Relaxed structures: Y2ZnGa3

One point defect at a time was put into Y2ZnGa3: Ga vacancy (site 1 of 3); Y vacancy (site 1 of 2). The perfect cell has 24 atoms. Its lattice was held, and the atoms relaxed.

Y2ZnGa3 (P3m1), relaxed in r2SCAN+D3(BJ):
{"group": "P3m1", "cell": {"a": 4.327, "c": 7.302}, "sites": [["Ga", "1a", 0, 0, 0.7715], ["Ga", "1b", "1/3", "2/3", 0.2546], ["Ga", "1b", "1/3", "2/3", 0.7255], ["Y", "1c", "2/3", "1/3", 0.0012], ["Y", "1c", "2/3", "1/3", 0.49], ["Zn", "1a", 0, 0, 0.2296]]}

A neutral Ga vacancy (site 1 of 3) in Y2ZnGa3 (P3m1), 24-atom cell, relaxed in r2SCAN:
23
Lattice="-4.3351 0 -7.4209 4.3351 0 -7.4209 4.3351 -7.5087 0" pbc="T T T"
Y 2.18 -3.746 -11.174
Y 0 -0.011 -11.232
Ga 0 -2.492 -9.504
Ga 2.305 -6.193 -9.426
Ga 6.365 -6.193 -9.426
Ga 4.335 -2.636 -9.38
Ga 0 -5.043 -9.124
Ga -2.188 -1.227 -9.094
Ga 2.188 -1.227 -9.094
Y 4.335 -7.416 -7.452
Y 2.245 -3.805 -7.476
Y 6.425 -3.805 -7.476
Zn 0 -4.983 -5.829
Zn -2.149 -1.263 -5.789
Zn 2.149 -1.263 -5.789
Zn 4.335 -5.01 -5.609
Ga 4.335 -2.524 -5.578
Ga 2.177 -6.246 -5.501
Ga 6.494 -6.246 -5.501
Ga 0 -2.507 -5.455
Y 2.155 -3.746 -3.753
Y 0 -0.014 -3.733
Y 4.335 -7.501 -0.009

A neutral Ga vacancy (site 1 of 3) in Y2ZnGa3 (P3m1), 24-atom cell, relaxed in PBEsol (doubtful: it relaxed to a cell whose proportions differ from the given one's by over 8%):
23
Lattice="-4.3467 0 -7.1287 4.3467 0 -7.1287 4.3467 -7.5287 0" pbc="T T T"
Y 0 -0.038 -10.778
Y 2.202 -3.729 -10.734
Ga 2.302 -6.211 -9.104
Ga 6.391 -6.211 -9.104
Ga 0 -2.503 -9.109
Ga 4.347 -2.639 -9.005
Ga 0 -5.058 -8.783
Ga -2.192 -1.23 -8.702
Ga 2.192 -1.23 -8.702
Y 4.347 -7.398 -7.161
Y 2.257 -3.835 -7.177
Y 6.437 -3.835 -7.177
Y 0 -7.505 -7.14
Zn 0 -5.001 -5.619
Zn -2.155 -1.262 -5.617
Zn 2.155 -1.262 -5.617
Zn 4.347 -5.023 -5.346
Ga 0 -2.512 -5.285
Ga 4.347 -2.526 -5.332
Ga 2.175 -6.267 -5.223
Ga 6.519 -6.267 -5.223
Y 2.144 -3.729 -3.606
Y 0 -0.051 -3.591

A neutral Ga vacancy (site 1 of 3) in Y2ZnGa3 (P3m1), 24-atom cell, relaxed in r2SCAN+D3(BJ):
23
Lattice="-4.3266 0 -7.3018 4.3266 0 -7.3018 4.3266 -7.4939 0" pbc="T T T"
Y 2.186 -3.735 -10.992
Y 0 -0.011 -11.045
Ga 0 -2.487 -9.361
Ga 2.29 -6.187 -9.297
Ga 6.363 -6.187 -9.297
Ga 4.327 -2.621 -9.238
Ga 0 -5.03 -8.964
Ga -2.181 -1.227 -8.92
Ga 2.181 -1.227 -8.92
Y 2.257 -3.811 -7.357
Y 6.396 -3.811 -7.357
Y 0 -7.482 -7.309
Y 4.327 -7.375 -7.337
Zn 0 -4.971 -5.755
Zn -2.142 -1.261 -5.729
Zn 2.142 -1.261 -5.729
Zn 4.327 -4.999 -5.532
Ga 4.327 -2.517 -5.46
Ga 2.171 -6.235 -5.384
Ga 6.482 -6.235 -5.384
Ga 0 -2.5 -5.369
Y 2.141 -3.735 -3.69
Y 0 -0.023 -3.673

A neutral Y vacancy (site 1 of 2) in Y2ZnGa3 (P3m1), 24-atom cell, relaxed in r2SCAN:
23
Lattice="-4.3351 0 -7.4209 4.3351 0 -7.4209 4.3351 -7.5087 0" pbc="T T T"
Y 2.188 -3.675 -11.229
Y 0 -0.056 -11.219
Ga 2.152 -6.249 -9.641
Ga 6.519 -6.249 -9.641
Ga 4.335 -2.496 -9.509
Ga 0 -2.522 -9.447
Ga 4.335 -5.012 -9.06
Ga -2.264 -1.182 -8.871
Ga 2.264 -1.182 -8.871
Ga 0 -5.169 -8.846
Y -2.145 -3.762 -7.417
Y 2.145 -3.762 -7.417
Y 0 -0.001 -7.413
Zn -2.272 -1.184 -5.952
Zn 2.272 -1.184 -5.952
Zn 0 -5.141 -5.924
Zn 4.335 -5.007 -5.726
Ga 0 -2.5 -5.615
Ga 2.164 -6.25 -5.351
Ga 6.506 -6.25 -5.351
Ga 4.335 -2.504 -5.444
Y 2.147 -3.675 -3.808
Y 0 -0.073 -3.806

A neutral Y vacancy (site 1 of 2) in Y2ZnGa3 (P3m1), 24-atom cell, relaxed in PBEsol (doubtful: it relaxed to a cell whose proportions differ from the given one's by over 8%):
23
Lattice="-4.3467 0 -7.1287 4.3467 0 -7.1287 4.3467 -7.5287 0" pbc="T T T"
Y 2.175 -3.72 -10.773
Y 0 -0.036 -10.785
Ga 2.168 -6.267 -9.244
Ga 6.525 -6.267 -9.244
Ga 4.347 -2.507 -9.181
Ga 0 -2.519 -9.109
Ga 4.347 -5.022 -8.688
Ga 0 -5.17 -8.503
Ga -2.274 -1.189 -8.525
Ga 2.274 -1.189 -8.525
Y -2.146 -3.762 -7.126
Y 2.146 -3.762 -7.126
Y 0 -0.016 -7.127
Zn 0 -5.135 -5.679
Zn -2.265 -1.198 -5.701
Zn 2.265 -1.198 -5.701
Zn 4.347 -5.02 -5.552
Ga 0 -2.507 -5.319
Ga 2.172 -6.27 -5.172
Ga 6.521 -6.27 -5.172
Ga 4.347 -2.509 -5.224
Y 2.172 -3.72 -3.645
Y 0 -0.035 -3.633

A neutral Y vacancy (site 1 of 2) in Y2ZnGa3 (P3m1), 24-atom cell, relaxed in r2SCAN+D3(BJ):
23
Lattice="-4.3266 0 -7.3018 4.3266 0 -7.3018 4.3266 -7.4939 0" pbc="T T T"
Y 2.178 -3.673 -11.044
Y 0 -0.054 -11.039
Ga 2.15 -6.236 -9.486
Ga 6.503 -6.236 -9.486
Ga 4.327 -2.492 -9.364
Ga 0 -2.513 -9.295
Ga 4.327 -5.001 -8.903
Ga 0 -5.168 -8.7
Ga -2.268 -1.176 -8.723
Ga 2.268 -1.176 -8.723
Y -2.134 -3.752 -7.298
Y 2.134 -3.752 -7.298
Y 0 -0.008 -7.295
Zn -2.272 -1.179 -5.866
Zn 2.272 -1.179 -5.866
Zn 0 -5.139 -5.838
Zn 4.327 -4.997 -5.661
Ga 0 -2.495 -5.506
Ga 4.327 -2.498 -5.356
Ga 2.161 -6.238 -5.265
Ga 6.492 -6.238 -5.265
Y 2.149 -3.673 -3.742
Y 0 -0.065 -3.737
